Relaxed structures: amorphous Ga8Ge7Se85

A learned potential made each cell by melting and quenching, and DFT then relaxed it at 0 K.

A cell of the glass, with its volume free (Ga8Ge7Se85), relaxed in r2SCAN+rVV10:
100
Lattice="14.4486 0 0 0 14.4486 0 0 0 14.4486" pbc="T T T"
Se 14.129 3.134 0.197
Ge 6.546 8.818 0.22
Se 1.393 4.898 0.422
Se 12.826 7.024 0.365
Se 4.983 3.886 0.488
Se 8.915 11.477 0.646
Se 2.603 1.105 0.793
Se 13.394 11.687 0.966
Se 8.71 2.211 1.165
Se 4.519 7.912 1.156
Se 12.304 3.815 1.397
Se 2.723 12.152 1.54
Se 11.207 0.153 1.639
Se 0.33 6.566 1.602
Se 8.19 9.544 1.806
Ga 6.989 0.73 1.929
Se 1.978 10.007 2.023
Se 13.412 13.83 1.974
Ge 3.704 2.745 2.089
Se 9.367 5.457 2.068
Se 14.164 10.378 2.741
Se 7.713 13.238 3.207
Se 12.426 2.543 3.4
Se 10.971 11.107 3.433
Ga 10.128 13.352 3.391
Se 5.195 1.345 3.456
Se 2.092 3.729 3.593
Se 10.261 7.044 3.59
Se 5.678 9.02 3.772
Se 5.562 5.099 3.889
Se 1.094 0.387 4.661
Se 13.534 4.17 4.699
Se 3.721 7.917 4.735
Se 8.743 2.917 4.849
Ga 6.385 3.117 4.824
Se 2.43 2.202 5.337
Se 8.608 6.908 5.261
Se 7.372 8.927 5.386
Se 10.827 14.421 5.508
Se 10.692 10.482 5.685
Se 3.585 11.5 5.678
Se 6.792 14.154 5.835
Ga 4.67 5.887 5.92
Se 11.998 4.876 6.314
Ga 8.756 1.112 6.373
Ge 3.037 9.366 6.565
Se 14.269 0.373 6.69
Ge 11.489 12.457 6.739
Se 13.884 12.517 6.713
Se 0.63 9.422 6.812
Se 5.433 2.371 6.982
Se 2.646 5.379 7.066
Se 7.373 12.314 7.116
Se 2.925 12.968 7.407
Se 6.504 6.126 7.488
Se 14.188 7.542 7.874
Se 13.252 4.261 8.168
Se 6.24 4.006 8.497
Se 10.289 6.824 8.458
Se 4.26 8.901 8.495
Se 10.591 9.216 8.546
Se 8.277 9.593 8.513
Se 8.898 1.214 8.718
Ga 3.319 6.69 8.92
Ga 8.716 13.29 8.931
Se 10.955 12.383 9.033
Se 4.487 12.573 9.125
Se 12.442 2.295 9.568
Se 1.107 7.818 9.899
Se 11.92 6.277 10.049
Se 0.288 14.026 9.995
Se 0.173 1.785 10.51
Se 7.584 8.701 10.552
Se 6.031 1.731 10.689
Se 3.406 11.218 10.693
Se 4.208 5.702 10.901
Se 7.373 12.799 10.916
Se 13.171 10.987 11.245
Se 11.283 3.365 11.427
Se 3.845 2.082 11.502
Se 0.494 6.254 11.526
Se 11.299 7.87 11.766
Se 4.501 7.853 11.87
Ge 7.757 10.682 11.89
Se 13.408 13.181 11.863
Se 7.31 3.196 12.021
Se 3.221 13.113 12.21
Se 9.668 0.108 12.367
Ge 13.494 7.822 12.698
Se 0.292 9.845 12.702
Se 11.368 1.658 12.99
Se 9.825 10.6 13.126
Se 5.88 10.654 13.348
Ge 8.021 1.443 13.485
Se 7.367 6.878 13.5
Se 3.098 8.237 13.705
Ga 4.384 1.834 13.811
Se 1.682 12.588 13.84
Se 6.142 0.06 14.121
Se 9.511 6.462 14.391

A cell of the glass, with its volume free (Ga8Ge7Se85), relaxed in r2SCAN+rVV10:
100
Lattice="14.4403 0 0 0 14.4403 0 0 0 14.4403" pbc="T T T"
Se 11.302 12.249 0.102
Se 14.038 9.418 0.545
Se 2.428 6.721 0.586
Ga 9.53 6.703 0.704
Se 7.275 7.572 0.698
Ga 13.957 3.726 0.94
Ge 8.079 13.572 0.879
Se 7.736 11.214 1.054
Ga 5.135 4.695 1.343
Se 12.166 2.351 1.786
Se 4.009 2.567 1.866
Se 4.087 6.645 2.249
Se 1.211 9.422 2.218
Se 7.313 3.794 2.253
Se 11.922 12.616 2.304
Se 4.409 11.13 2.352
Se 0.802 4.999 2.51
Se 10.397 5.918 2.774
Se 8.527 0.256 2.931
Se 0.964 0.998 2.903
Se 2.781 12.721 2.874
Se 10.464 9.294 3.24
Ga 2.077 3.133 3.257
Se 0.888 11.372 3.478
Ga 5.707 2.461 3.61
Se 10.18 11.587 3.571
Ge 13.327 1.793 3.739
Ge 8.253 5.512 3.678
Se 6.91 7.481 3.746
Se 6.432 0.183 3.995
Se 5.321 10.507 4.401
Se 13.408 7.318 4.707
Se 12.38 9.32 4.761
Se 12.297 0.173 5.113
Se 3.643 8.966 5.171
Se 13.788 3.5 5.349
Se 5.025 3.798 5.497
Se 9.146 2.588 5.597
Se 2.703 3.464 5.582
Se 1.35 13.839 5.786
Se 8.475 4.837 5.946
Se 7.47 7.919 6.008
Se 12.093 5.999 6.388
Se 3.302 12.852 6.636
Ga 13.128 1.681 6.827
Se 9.564 10.85 6.783
Se 7.478 1.525 6.858
Se 8.886 13.128 6.956
Se 5.783 7.004 7.346
Se 10.833 7.633 7.386
Se 4.277 8.879 7.405
Se 0.923 0.838 7.603
Se 12.719 12.145 7.841
Se 13.696 10.006 7.85
Se 2.243 11.153 7.877
Se 11.384 2.168 8.386
Se 8.032 10.33 8.522
Se 7.76 2.668 8.934
Se 1.238 6.261 8.983
Se 12.239 8.608 9.037
Se 9.705 13.58 9.075
Se 5.515 3.322 9.152
Se 13.851 13.358 9.472
Se 8.322 6.144 9.877
Se 0.537 2.396 10.25
Se 2.539 4.785 10.22
Se 2.638 11.501 10.18
Se 9.008 11.528 10.247
Se 4.038 0.1 10.294
Ga 12.592 2.699 10.32
Se 4.471 6.223 10.311
Se 12.192 5.214 10.488
Se 6.038 13.307 10.503
Se 1.028 8.003 10.588
Se 4.465 10.064 10.601
Se 4.759 2.193 11.059
Se 7.178 7.575 11.334
Ge 3.32 8.058 11.329
Ga 10.108 6.065 11.467
Se 12.654 12.899 11.536
Se 13.124 10.603 11.777
Se 10.527 8.396 12.055
Se 13.583 5.934 12.32
Ge 0.081 1.618 12.48
Se 12.163 1.79 12.491
Ge 5.823 12.816 12.83
Se 0.701 13.781 12.929
Se 0.673 10.222 12.981
Se 7.355 11.02 13.178
Ge 7.016 6.145 13.284
Se 5.222 4.674 13.386
Se 9.158 4.938 13.415
Se 3.627 12.141 13.48
Se 3.562 8.439 13.66
Se 1.287 2.972 13.941
Se 9.941 14.074 13.945
Se 2.748 14.263 14.114
Se 6.273 0.235 14.249
Se 12.509 5.39 14.285
Se 10.899 8.513 14.328

A cell of the glass, with its volume free (Ga8Ge7Se85), relaxed in r2SCAN+rVV10:
100
Lattice="14.4585 0 0 0 14.4585 0 0 0 14.4585" pbc="T T T"
Se 4.496 1.7 0.011
Se 9.458 6.389 0.123
Se 12.678 5.281 0.339
Se 12.624 9.702 0.543
Se 11.259 3.444 0.773
Se 4.762 10.392 1.135
Se 0.618 2.621 1.205
Se 14.068 8.03 1.374
Se 4.356 6.794 1.658
Se 8.059 7.392 1.806
Se 1.597 9.142 1.988
Se 0.727 12.468 1.987
Ge 12.88 2.531 2.236
Se 10.964 9.661 2.182
Se 4.66 1.719 2.436
Se 3.183 4.946 2.404
Se 6.466 5.903 2.537
Se 6.653 10.791 2.527
Se 4.111 13.944 2.632
Se 12.154 0.326 2.707
Se 1.744 14.192 3.09
Se 8.291 13.782 3.277
Se 0.89 10.654 3.606
Se 11.419 11.438 3.74
Se 11.441 6.818 3.916
Se 13.425 3.927 4.091
Se 8.806 1.329 4.379
Se 5.464 10.33 4.495
Se 9.253 11.969 4.48
Se 3.264 5.877 4.617
Se 9.454 7.725 4.603
Se 11.323 4.568 4.851
Se 11.831 0.395 5.049
Se 7.498 4.385 5.502
Se 0.702 8.123 5.477
Se 6.369 8.383 5.524
Se 4.729 1.577 5.637
Ga 7.023 2 5.839
Se 3.21 12.437 5.797
Se 2.108 4.409 6.036
Se 13.617 13.749 6.025
Se 0.89 0.866 6.499
Se 6.883 12.804 6.621
Se 9.91 8.941 6.702
Se 13.371 8.929 6.78
Ga 4.185 3.523 6.882
Se 5.931 5.241 6.977
Se 2.408 7.703 7.073
Se 1.42 11.64 7.09
Se 7.629 9.034 7.367
Se 14.317 2.632 7.58
Ge 4.77 12.493 7.597
Se 10.239 6.088 7.88
Se 11.011 3.838 8.045
Ge 2.509 9.842 8.165
Se 10.294 14.007 8.168
Se 7.66 1.783 8.324
Se 10.934 11.775 8.525
Ga 7.95 13.784 8.515
Se 4.747 10.358 8.684
Ga 13.85 8.099 9.001
Se 3.997 14.132 9.042
Se 0.039 5.818 9.133
Se 3.785 3.026 9.286
Se 13.434 1.744 9.627
Se 4.127 7.162 9.624
Se 12.959 12.244 9.583
Ge 6.069 2.521 9.978
Se 10.114 3.394 10.147
Ge 10.703 6.78 10.15
Se 1.11 9.59 10.106
Se 0.777 0.37 10.253
Se 11.971 8.757 10.303
Se 7.34 12.326 10.387
Ga 4.443 5.053 10.635
Se 6.793 4.619 10.74
Ga 5.261 13.56 10.979
Se 8.624 7.554 11.082
Ga 2.366 7.71 11.12
Se 11.431 4.873 11.415
Se 0.717 5.961 11.384
Ge 12.286 12.764 11.84
Se 6.204 1.146 11.854
Se 9.54 0.744 12.008
Se 6.318 9.673 12.076
Se 1.647 1.137 12.238
Ga 8.747 12.96 12.354
Se 11.841 0.556 12.535
Se 10.527 11.382 12.541
Se 3.152 4.562 12.634
Se 3.851 12.545 12.611
Se 14.404 12.276 12.871
Se 9.725 8.145 13.078
Se 5.337 7.864 13.174
Se 3.066 8.472 13.294
Ge 5.637 11.423 13.614
Se 14.449 4.091 13.873
Se 0.287 14.365 13.862
Se 4.917 3.958 14.121
Se 7.361 12.862 14.327

A cell of the glass, with its volume free (Ga8Ge7Se85), relaxed in r2SCAN+rVV10:
100
Lattice="14.4078 0 0 0 14.4078 0 0 0 14.4078" pbc="T T T"
Se 9.925 7.88 0.161
Se 9.995 13.915 0.217
Se 5.502 0.978 0.303
Se 7.467 5.121 0.452
Se 3.909 5.946 0.494
Se 13.782 12.469 0.474
Ga 1.829 12.673 0.643
Se 5.948 8.686 0.715
Ga 7.295 10.846 0.674
Se 12.631 5.632 1.025
Se 13.252 8.775 0.967
Se 2.033 2.753 1.335
Se 2.619 10.44 1.256
Se 1.874 5.098 1.414
Se 11.712 3.427 1.456
Se 5.689 12.42 1.529
Se 7.158 1.65 1.836
Se 10.922 0.562 2.139
Se 9.013 10.39 2.245
Ge 13.688 10.756 2.212
Se 8.752 5.795 2.341
Se 2.309 14.218 2.407
Ga 12.901 13.654 2.471
Se 1.4 10.528 3.253
Se 6.285 3.083 3.465
Se 7.389 7.373 3.462
Se 5.53 11.294 3.592
Se 12.09 11.63 3.618
Se 0.348 0.198 3.667
Se 12.015 3.449 3.774
Se 14.337 3.882 4.034
Se 4.134 5.623 4.135
Ge 7.87 11.372 4.051
Se 10.642 7.549 4.449
Se 12.987 7.725 4.712
Se 8.8 13.47 4.732
Se 2.609 7.297 4.763
Se 3.31 1.429 5.07
Se 6.196 6.19 5.147
Se 5.608 1.722 5.272
Ge 13.858 5.648 5.571
Se 0.877 12.258 6.034
Se 8.091 10.21 6.128
Se 4.415 12.743 6.23
Se 9.861 6.494 6.393
Se 1.486 6.399 6.625
Se 0.21 1.528 6.831
Se 2.197 2.737 6.796
Ge 9.046 12.29 6.756
Se 4.109 10.594 6.977
Se 1.644 10.377 7.148
Se 11.462 11.749 7.142
Se 12.431 4.782 7.298
Se 11.999 14.03 7.488
Se 13.055 8.611 7.817
Ga 0.182 13.72 7.863
Se 5.147 5.085 7.964
Se 3.415 13.869 8.097
Ga 10.859 7.684 8.26
Se 8.287 13.53 8.561
Se 4.988 2.788 8.748
Se 14.194 4.002 8.717
Se 7.321 5.612 8.688
Se 9.372 9.518 9.119
Se 7.202 2.402 9.417
Ga 10.44 14.195 9.495
Se 3.238 8.308 9.643
Ga 11.27 10.96 9.591
Se 4.943 13.817 9.794
Se 10.426 2.129 9.926
Se 13.276 9.705 9.898
Se 0.56 12.886 10.055
Se 0.099 5.753 10.246
Se 10.696 6.241 10.157
Se 5.214 11.523 10.561
Se 7.347 4.407 10.7
Se 2.952 10.252 10.815
Se 2.447 2.348 10.993
Se 3.832 6.42 11.025
Ga 9.535 8.072 11.109
Se 11.032 12.663 11.181
Se 13.821 0.135 11.277
Se 7.245 7.498 11.681
Se 11.136 2.234 12.163
Se 14.096 4.473 12.172
Ge 1.322 0.879 12.51
Se 6.067 12.687 12.466
Se 3.69 3.601 12.571
Se 5.713 2.434 12.836
Se 0.886 7.566 12.757
Se 8.007 11.337 12.838
Se 10.401 9.461 12.888
Se 2.797 13.504 13.023
Ge 3.254 7.417 13.134
Se 12.196 5.672 13.166
Se 4.578 9.418 13.276
Se 9.329 1.41 13.442
Se 14.284 9.533 13.389
Ge 7.69 7.307 13.941
Se 0.259 1.928 14.374

A cell of the glass, with its volume free (Ga8Ge7Se85), relaxed in r2SCAN+rVV10:
100
Lattice="14.5498 0 0 0 14.5498 0 0 0 14.5498" pbc="T T T"
Se 12.675 3.472 0.038
Se 6.198 9.415 0.185
Se 13.084 11.041 0.371
Se 14.491 13.318 0.406
Se 2.295 3.606 0.467
Se 3.95 10.121 0.744
Se 7.941 4.703 1.121
Se 14.362 9.355 1.134
Se 11.601 14.264 1.51
Ge 6.99 14.452 1.664
Se 0.191 6.068 2.061
Se 4.008 6.671 2.063
Se 3.594 13.808 2.12
Se 11.738 3.749 2.19
Se 10.731 7.645 2.156
Se 5.062 1.111 2.325
Se 8.802 1.315 2.27
Ge 2.326 5.046 2.422
Se 7.233 12.311 2.623
Se 7.355 3.13 2.781
Ge 8.861 6.205 2.763
Se 0.314 1.585 2.921
Ga 12.377 1.578 2.906
Se 3.962 10.023 3.08
Ga 4.891 12.198 3.295
Se 7.105 7.702 3.386
Se 0.938 12.037 3.594
Se 5.508 6.068 3.834
Ge 13.835 6.363 4.238
Se 11.946 7.853 4.178
Se 13.593 10.976 4.405
Se 0.936 14.281 4.41
Se 2.761 4.035 4.49
Se 9.449 4.922 4.695
Se 11.587 0.806 4.994
Ga 0.614 3.108 4.99
Se 8.126 10.626 5.2
Se 13.154 4.374 5.256
Se 5.774 13.06 5.428
Se 0.924 7.441 5.564
Se 9.989 11.887 5.89
Ga 13.605 0.216 6.04
Se 5.193 8.976 5.975
Se 9.75 6.763 6.087
Se 4.066 14.355 6.321
Ga 14.385 10.876 6.725
Se 2.219 11.136 6.726
Se 0.687 1.736 6.935
Se 9.136 13.753 6.972
Ge 6.965 9.873 7.196
Se 4.939 3.35 7.371
Se 7.778 6.389 7.437
Se 5.531 1.133 7.645
Se 3.828 7.894 7.601
Se 13.119 12.944 7.554
Ge 14.458 7.311 7.717
Se 12.931 5.503 8.216
Se 13.301 9.315 8.187
Se 8.143 8.352 8.618
Se 2.924 9.897 8.583
Se 6.269 11.628 8.637
Se 1.518 4.42 8.733
Ge 8.432 12.579 8.934
Se 3.642 3.704 9.344
Se 1.688 6.792 9.251
Se 10.075 10.994 9.504
Ga 14.149 13.923 9.521
Se 1.951 14.384 9.596
Se 13.228 1.538 10.12
Se 3.062 12.513 10.459
Se 10.337 0.304 10.625
Se 6.95 3.151 10.638
Se 13.09 5.538 10.592
Se 8.018 14.191 10.604
Se 6.597 5.468 10.993
Se 8.858 6.132 11.024
Ga 10.932 12.542 11.093
Se 5.501 8.547 11.208
Se 13.37 12.45 11.332
Se 12.223 7.53 11.427
Se 14.154 8.887 11.82
Se 14.485 1.691 12.114
Se 2.954 5.89 12.078
Se 1.94 11.41 12.184
Se 3.407 8.16 12.349
Se 6.161 10.343 12.594
Se 6.734 2.34 12.817
Se 5.239 13.591 12.842
Se 4.625 1.389 12.914
Ga 13.468 14.278 12.939
Se 10.969 2.598 13.324
Se 9.493 6.244 13.274
Se 10.105 11.857 13.323
Se 11.034 9.709 13.466
Se 11.098 0.214 13.722
Se 4.003 4.508 13.717
Se 0.557 8.017 13.715
Se 7.289 13.661 13.935
Se 9.044 8.381 14.053
Se 2.136 12.721 14.153

A cell of the glass, with its volume free (Ga8Ge7Se85), relaxed in r2SCAN+rVV10:
100
Lattice="14.3701 0 0 0 14.3701 0 0 0 14.3701" pbc="T T T"
Se 0.374 1.297 0.11
Se 12.38 5.003 0.239
Se 10.161 1.524 0.408
Ga 8.096 2.667 0.362
Se 2.594 4.585 0.679
Se 9.096 12.341 0.865
Se 2.452 2.27 1.026
Se 3.579 9.604 0.989
Se 1.094 13.7 1.105
Ga 12.265 10.681 1.315
Se 11.207 8.625 1.749
Se 11.259 12.79 1.677
Se 2.628 7.605 1.794
Se 0.302 7.845 1.804
Se 7.971 8.608 1.968
Se 4.799 13.932 2.212
Se 7.317 2.74 2.689
Se 6.619 4.992 2.846
Se 7.831 11.813 2.781
Se 14.329 10.971 2.941
Se 3.697 12.126 3.107
Se 14.304 13.445 3.2
Se 13.387 1.816 3.348
Se 5.927 8.541 3.345
Se 6.9 13.873 3.338
Se 0.223 3.859 3.52
Se 10.68 4.894 3.53
Se 4.429 4.856 3.639
Se 9.731 0.892 4.494
Ge 12.789 4.955 4.623
Se 2.389 1.625 4.884
Se 10.726 8.114 4.892
Se 2.627 8.606 4.893
Ga 10.137 3.166 5.068
Se 11.272 10.432 5.107
Se 13.6 10.525 5.157
Se 1.631 6.448 5.347
Se 13.636 7.085 5.292
Se 6.827 8.994 5.407
Se 3.695 12.55 5.501
Se 4.244 0.405 5.631
Ga 13.382 1.535 5.747
Se 4.621 5.586 5.899
Se 6.636 2.448 6.187
Se 7.673 6.936 6.335
Se 12.159 3.541 6.541
Ge 10.24 0.042 6.629
Se 12.501 13.852 6.616
Se 3.689 9.3 6.83
Se 1.134 1.68 6.869
Se 8.552 3.64 6.875
Se 9.801 7.65 7.025
Se 6.958 12.911 7.125
Se 4.068 3.791 7.315
Se 9.231 12.383 7.282
Ga 6.961 0.809 7.961
Se 1.907 4.473 8.087
Se 2.161 10.597 8.163
Se 9.307 1.629 8.483
Se 2.388 6.767 8.669
Se 12.535 11.287 8.671
Se 3.74 12.2 8.823
Se 13.182 5.483 9.167
Se 13.191 1.611 9.26
Se 5.419 0.931 9.795
Se 14.346 12.199 9.848
Se 11.6 9.528 9.959
Se 9.369 10.152 10.162
Se 5.329 4.576 10.351
Se 7.578 3.938 10.498
Ga 13.159 3.569 10.648
Se 13.836 7.05 10.765
Se 6.123 9.52 10.802
Ge 13.863 14.349 10.796
Se 8.984 0.208 10.898
Se 1.813 6.649 10.9
Ge 4.504 11.279 10.908
Se 2.068 2.572 11.208
Ge 7.099 1.711 11.307
Se 10.786 3.437 11.353
Se 1.798 0.271 11.483
Se 2.463 10.529 11.915
Se 4.968 6.072 12.124
Se 5.506 13.064 12.123
Se 10.587 7.203 12.271
Se 9.3 10.985 12.403
Ga 10.609 1.243 12.499
Se 0.348 3.656 12.459
Se 12.497 14.116 12.7
Ge 7.138 10.073 12.925
Se 3.329 8.779 13.135
Ge 10.5 5.009 13.172
Se 6.29 1.591 13.483
Se 13.701 10.596 13.723
Se 14.189 8.3 13.828
Se 8.365 4.958 14.11
Se 5.839 11.727 14.057
Se 4.778 5.019 14.214
Ga 11.924 7.347 14.246
Se 7.224 8.037 14.221
